Relaxed structures from a DFT study of CH3CH(CH2)OH adsorbed on Ni(111)

They can include metastable forms and reference structures, such as a clean host or a free molecule. Learned potentials proposed many of the starting structures, and made any amorphous part.

A slab (C3H7Ni64O, net moment 39.4 μB), relaxed in rev-vdW-DF2 with the first 32 atoms held:
75
Lattice="9.8909 0 0 -4.9455 8.5658 0 0 0 25" pbc="T T F"
Ni 0 0 6
Ni 2.473 0 6
Ni 4.946 0 6
Ni 7.418 0 6
Ni -1.236 2.141 6
Ni 1.236 2.141 6
Ni 3.709 2.141 6
Ni 6.182 2.141 6
Ni -2.473 4.283 6
Ni 0 4.283 6
Ni 2.473 4.283 6
Ni 4.946 4.283 6
Ni -3.709 6.424 6
Ni -1.236 6.424 6
Ni 1.236 6.424 6
Ni 3.709 6.424 6
Ni 0 1.428 8.019
Ni 2.473 1.428 8.019
Ni 4.946 1.428 8.019
Ni 7.418 1.428 8.019
Ni -1.236 3.569 8.019
Ni 1.236 3.569 8.019
Ni 3.709 3.569 8.019
Ni 6.182 3.569 8.019
Ni -2.473 5.71 8.019
Ni 0 5.71 8.019
Ni 2.473 5.71 8.019
Ni 4.946 5.71 8.019
Ni -3.709 7.852 8.019
Ni -1.236 7.852 8.019
Ni 1.236 7.852 8.019
Ni 3.709 7.852 8.019
Ni 1.234 0.712 10.022
Ni 3.713 0.714 10.025
Ni 6.19 0.711 10.023
Ni 8.658 0.711 10.02
Ni 0.004 2.864 10.03
Ni 2.475 2.855 10.025
Ni 4.95 2.856 10.028
Ni 7.424 2.861 10.029
Ni 1.222 4.982 10.05
Ni 3.711 4.993 10.031
Ni -2.463 7.133 10.043
Ni -0.005 7.132 10.042
Ni 2.471 7.128 10.024
Ni 4.95 7.131 10.021
Ni -1.23 5.002 10.07
Ni 6.203 4.983 10.056
Ni 2.462 0.029 12.008
Ni 4.961 0.027 12.012
Ni 1.247 2.138 12.015
Ni 3.711 2.149 12.028
Ni 6.175 2.134 12.011
Ni 8.668 2.089 11.988
Ni 2.47 4.277 12.024
Ni 4.941 4.282 12.03
Ni 1.259 6.424 12.008
Ni 3.711 6.421 12.028
Ni 6.157 6.435 12.01
Ni 2.476 8.557 12.023
Ni 4.949 8.554 12.025
Ni -2.468 4.282 12.104
Ni -0.026 4.266 12.14
Ni -1.228 6.485 12.107
C -1.129 4.125 13.834
H -2.263 3.945 13.86
O -1.3 6.55 14.21
H -0.75 3.188 14.282
H -2.267 6.657 14.327
H 1.199 5.7 14.373
C -0.878 5.278 14.806
C 0.563 5.445 15.24
H 0.942 4.505 15.667
H -1.511 5.135 15.703
H 0.65 6.245 15.988

A slab (C3H7Ni64O, net moment 39.2 μB), relaxed in rev-vdW-DF2 with the first 32 atoms held:
75
Lattice="9.8909 0 0 -4.9455 8.5658 0 0 0 25" pbc="T T F"
Ni 0 0 6
Ni 2.473 0 6
Ni 4.946 0 6
Ni 7.418 0 6
Ni -1.236 2.141 6
Ni 1.236 2.141 6
Ni 3.709 2.141 6
Ni 6.182 2.141 6
Ni -2.473 4.283 6
Ni 0 4.283 6
Ni 2.473 4.283 6
Ni 4.946 4.283 6
Ni -3.709 6.424 6
Ni -1.236 6.424 6
Ni 1.236 6.424 6
Ni 3.709 6.424 6
Ni 0 1.428 8.019
Ni 2.473 1.428 8.019
Ni 4.946 1.428 8.019
Ni 7.418 1.428 8.019
Ni -1.236 3.569 8.019
Ni 1.236 3.569 8.019
Ni 3.709 3.569 8.019
Ni 6.182 3.569 8.019
Ni -2.473 5.71 8.019
Ni 0 5.71 8.019
Ni 2.473 5.71 8.019
Ni 4.946 5.71 8.019
Ni -3.709 7.852 8.019
Ni -1.236 7.852 8.019
Ni 1.236 7.852 8.019
Ni 3.709 7.852 8.019
Ni 1.239 0.706 10.019
Ni 3.716 0.71 10.028
Ni 6.186 0.715 10.032
Ni 8.655 0.717 10.021
Ni 0.007 2.861 10.039
Ni 2.48 2.853 10.024
Ni 4.953 2.853 10.027
Ni 1.235 4.99 10.046
Ni 3.716 4.999 10.023
Ni 6.194 4.991 10.027
Ni -2.461 7.131 10.032
Ni 2.471 7.138 10.025
Ni 4.95 7.137 10.021
Ni 7.423 2.876 10.05
Ni -1.226 4.991 10.066
Ni -0.012 7.126 10.057
Ni 0 0.004 12.024
Ni 2.477 0.01 12.014
Ni 4.953 0.006 12.03
Ni 7.424 0.004 12.03
Ni 1.263 2.114 12.006
Ni 3.724 2.136 12.032
Ni 6.19 2.146 12.028
Ni 8.655 2.122 12.004
Ni 2.512 4.274 12.012
Ni 4.945 4.276 12.015
Ni 1.265 6.438 12.017
Ni 3.707 6.428 12.023
Ni 6.14 6.441 11.993
Ni -2.469 4.315 12.12
Ni 0.058 4.251 12.101
Ni -1.234 6.421 12.106
C -2.056 5.328 13.827
H -1.543 6.34 13.936
O 0.054 4.256 14.169
H -3.056 5.512 14.26
H 0.487 3.441 14.489
H -1.765 3.378 14.717
C -1.29 4.375 14.739
C -1.171 4.879 16.171
H -0.689 5.867 16.188
H -2.17 4.963 16.623
H -0.578 4.185 16.786

A slab (C3H7Ni64O, net moment 39.2 μB), relaxed in rev-vdW-DF2 with the first 32 atoms held:
75
Lattice="9.8909 0 0 -4.9455 8.5658 0 0 0 25" pbc="T T F"
Ni 0 0 6
Ni 2.473 0 6
Ni 4.946 0 6
Ni 7.418 0 6
Ni -1.236 2.141 6
Ni 1.236 2.141 6
Ni 3.709 2.141 6
Ni 6.182 2.141 6
Ni -2.473 4.283 6
Ni 0 4.283 6
Ni 2.473 4.283 6
Ni 4.946 4.283 6
Ni -3.709 6.424 6
Ni -1.236 6.424 6
Ni 1.236 6.424 6
Ni 3.709 6.424 6
Ni 0 1.428 8.019
Ni 2.473 1.428 8.019
Ni 4.946 1.428 8.019
Ni 7.418 1.428 8.019
Ni -1.236 3.569 8.019
Ni 1.236 3.569 8.019
Ni 3.709 3.569 8.019
Ni 6.182 3.569 8.019
Ni -2.473 5.71 8.019
Ni 0 5.71 8.019
Ni 2.473 5.71 8.019
Ni 4.946 5.71 8.019
Ni -3.709 7.852 8.019
Ni -1.236 7.852 8.019
Ni 1.236 7.852 8.019
Ni 3.709 7.852 8.019
Ni 1.242 0.711 10.026
Ni 3.715 0.725 10.05
Ni 6.183 0.715 10.026
Ni 8.657 0.711 10.031
Ni 2.488 2.848 10.049
Ni 0.005 2.855 10.027
Ni 7.42 2.855 10.021
Ni -1.236 4.995 10.028
Ni 1.246 4.992 10.028
Ni 3.726 4.987 10.044
Ni 6.174 4.986 10.042
Ni -2.469 7.132 10.024
Ni 0.002 7.135 10.024
Ni 2.477 7.133 10.03
Ni 4.95 7.134 10.025
Ni 4.941 2.862 10.066
Ni -1.232 2.139 12.027
Ni 1.217 2.135 12.016
Ni 6.208 2.13 12.005
Ni -2.461 4.283 12.016
Ni 0 4.282 12.028
Ni 2.461 4.298 12.011
Ni -3.702 6.428 12.015
Ni -1.232 6.423 12.028
Ni 1.235 6.425 12.028
Ni 3.708 6.434 12.017
Ni -2.481 8.547 12.013
Ni 0.012 8.544 12.013
Ni -4.945 8.564 12.028
Ni 2.477 8.562 12.03
Ni 3.703 2.13 12.123
Ni 4.96 4.3 12.182
C 4.934 4.271 14.142
O 3.725 2.194 14.175
H 3.696 1.274 14.505
H 5.792 2.318 14.489
H 5.849 4.783 14.483
H 4.067 4.869 14.474
C 4.881 2.891 14.76
C 4.708 2.914 16.273
H 3.792 3.458 16.544
H 4.651 1.893 16.684
H 5.568 3.415 16.739

A slab (C3H7Ni64O, net moment 39.4 μB), relaxed in rev-vdW-DF2 with the first 32 atoms held:
75
Lattice="9.8909 0 0 -4.9455 8.5658 0 0 0 25" pbc="T T F"
Ni 0 0 6
Ni 2.473 0 6
Ni 4.946 0 6
Ni 7.418 0 6
Ni -1.236 2.141 6
Ni 1.236 2.141 6
Ni 3.709 2.141 6
Ni 6.182 2.141 6
Ni -2.473 4.283 6
Ni 0 4.283 6
Ni 2.473 4.283 6
Ni 4.946 4.283 6
Ni -3.709 6.424 6
Ni -1.236 6.424 6
Ni 1.236 6.424 6
Ni 3.709 6.424 6
Ni 0 1.428 8.019
Ni 2.473 1.428 8.019
Ni 4.946 1.428 8.019
Ni 7.418 1.428 8.019
Ni -1.236 3.569 8.019
Ni 1.236 3.569 8.019
Ni 3.709 3.569 8.019
Ni 6.182 3.569 8.019
Ni -2.473 5.71 8.019
Ni 0 5.71 8.019
Ni 2.473 5.71 8.019
Ni 4.946 5.71 8.019
Ni -3.709 7.852 8.019
Ni -1.236 7.852 8.019
Ni 1.236 7.852 8.019
Ni 3.709 7.852 8.019
Ni 1.247 0.713 10.024
Ni 6.179 0.706 10.03
Ni 8.659 0.713 10.019
Ni 7.424 2.848 10.019
Ni 0.007 2.861 10.023
Ni 2.477 2.856 10.031
Ni 4.947 2.852 10.028
Ni -1.235 5.004 10.039
Ni 1.241 5.017 10.05
Ni 3.711 4.995 10.025
Ni 6.183 4.994 10.023
Ni -2.463 7.132 10.046
Ni 2.467 7.13 10.03
Ni 4.946 7.141 10.023
Ni 3.731 0.702 10.058
Ni -0.001 7.129 10.07
Ni 0.009 0.004 12.023
Ni 2.45 0.016 12.017
Ni 7.469 0.016 11.989
Ni -1.23 2.145 12.024
Ni 1.238 2.145 12.027
Ni 3.709 2.147 12.03
Ni 6.185 2.15 12.013
Ni 0.007 4.265 12.005
Ni 2.475 4.288 12.023
Ni 4.94 4.277 12.031
Ni 7.4 4.255 12.004
Ni 3.715 6.417 12.016
Ni 6.149 6.416 12.009
Ni -1.289 6.393 12.106
Ni 1.24 6.455 12.141
Ni 0.006 8.56 12.102
C 0.805 7.45 13.848
H 0.359 8.504 13.88
O -1.34 6.425 14.178
H 1.8 7.616 14.301
H 0.738 4.649 14.373
H -1.774 5.624 14.531
C -0.038 6.627 14.816
C 0.574 5.308 15.245
H 1.548 5.481 15.725
H -0.242 7.24 15.716
H -0.077 4.789 15.968

A slab (C3H7Ni64O, net moment 39.2 μB), relaxed in rev-vdW-DF2 with the first 32 atoms held:
75
Lattice="9.8909 0 0 -4.9455 8.5658 0 0 0 25" pbc="T T F"
Ni 0 0 6
Ni 2.473 0 6
Ni 4.946 0 6
Ni 7.418 0 6
Ni -1.236 2.141 6
Ni 1.236 2.141 6
Ni 3.709 2.141 6
Ni 6.182 2.141 6
Ni -2.473 4.283 6
Ni 0 4.283 6
Ni 2.473 4.283 6
Ni 4.946 4.283 6
Ni -3.709 6.424 6
Ni -1.236 6.424 6
Ni 1.236 6.424 6
Ni 3.709 6.424 6
Ni 0 1.428 8.019
Ni 2.473 1.428 8.019
Ni 4.946 1.428 8.019
Ni 7.418 1.428 8.019
Ni -1.236 3.569 8.019
Ni 1.236 3.569 8.019
Ni 3.709 3.569 8.019
Ni 6.182 3.569 8.019
Ni -2.473 5.71 8.019
Ni 0 5.71 8.019
Ni 2.473 5.71 8.019
Ni 4.946 5.71 8.019
Ni -3.709 7.852 8.019
Ni -1.236 7.852 8.019
Ni 1.236 7.852 8.019
Ni 3.709 7.852 8.019
Ni 3.708 0.712 10.027
Ni 6.189 0.714 10.028
Ni 8.672 0.704 10.04
Ni 0.014 2.846 10.044
Ni 4.947 2.854 10.025
Ni 7.426 2.851 10.025
Ni -1.236 4.993 10.022
Ni 1.243 4.993 10.024
Ni 3.715 4.995 10.026
Ni 6.184 4.998 10.03
Ni -2.472 7.139 10.023
Ni 0.004 7.137 10.028
Ni 2.479 7.136 10.024
Ni 4.952 7.152 10.044
Ni 1.227 0.715 10.072
Ni 2.463 2.842 10.056
Ni 3.736 2.142 12.017
Ni 6.184 2.144 12.026
Ni 8.639 2.147 12.001
Ni -2.469 4.283 12.03
Ni -0.005 4.303 12.006
Ni 2.482 4.298 12.019
Ni 4.951 4.28 12.027
Ni -3.704 6.415 12.018
Ni -1.229 6.418 12.022
Ni 1.238 6.423 12.026
Ni 3.711 6.415 12.014
Ni -2.452 8.549 12.013
Ni 0.01 8.561 12.023
Ni 2.464 8.563 12.012
Ni 1.253 2.148 12.136
Ni 4.933 8.545 12.19
C 9.67 0.075 14.147
O 1.094 2.188 14.224
H -2.326 8.506 14.178
H 8.653 0.464 14.34
H 0.311 2.771 14.313
H 4.745 7.601 14.517
C 0.806 0.907 14.899
C 2.137 0.231 15.136
H 2.83 0.898 15.667
H -2.95 7.876 15.719
H 0.381 1.193 15.881
